Relaxed crystal structures

TiNb3O6 (R-3), relaxed in r2SCAN+rVV10:
{"group": "R-3", "cell": {"a": 7.902, "c": 14.382}, "sites": [["Ti", "6c", 0, 0, 0.2264], ["Nb", "18f", 0.0222, 0.2179, 0.4222], ["O", "18f", 0.0285, 0.2077, 0.6733], ["O", "18f", 0.0739, 0.2367, 0.1662]]}

Ti3Sn2O10 (P-421m), relaxed in r2SCAN+rVV10:
{"group": "P-42_1m", "cell": {"a": 4.647, "c": 15.297}, "sites": [["Ti", "2c", 0, 0.5, 0.0483], ["Ti", "2c", 0, 0.5, 0.2391], ["Ti", "2c", 0, 0.5, 0.8571], ["Sn", "2c", 0, 0.5, 0.4462], ["Sn", "2c", 0, 0.5, 0.6585], ["O", "4e", 0.3051, 0.8051, 0.0475], ["O", "4e", 0.3004, 0.8004, 0.2372], ["O", "4e", 0.3053, 0.8053, 0.8561], ["O", "4e", 0.3062, 0.8062, 0.4473], ["O", "4e", 0.3089, 0.8089, 0.6609]]}

TiSn2O6 (P-421m), relaxed in r2SCAN+rVV10:
{"group": "P-42_1m", "cell": {"a": 4.687, "c": 9.383}, "sites": [["Ti", "2c", 0, 0.5, 0.0777], ["Sn", "2c", 0, 0.5, 0.413], ["Sn", "2c", 0, 0.5, 0.7568], ["O", "4e", 0.3006, 0.8006, 0.0736], ["O", "4e", 0.3059, 0.8059, 0.4145], ["O", "4e", 0.3087, 0.8087, 0.7605]]}
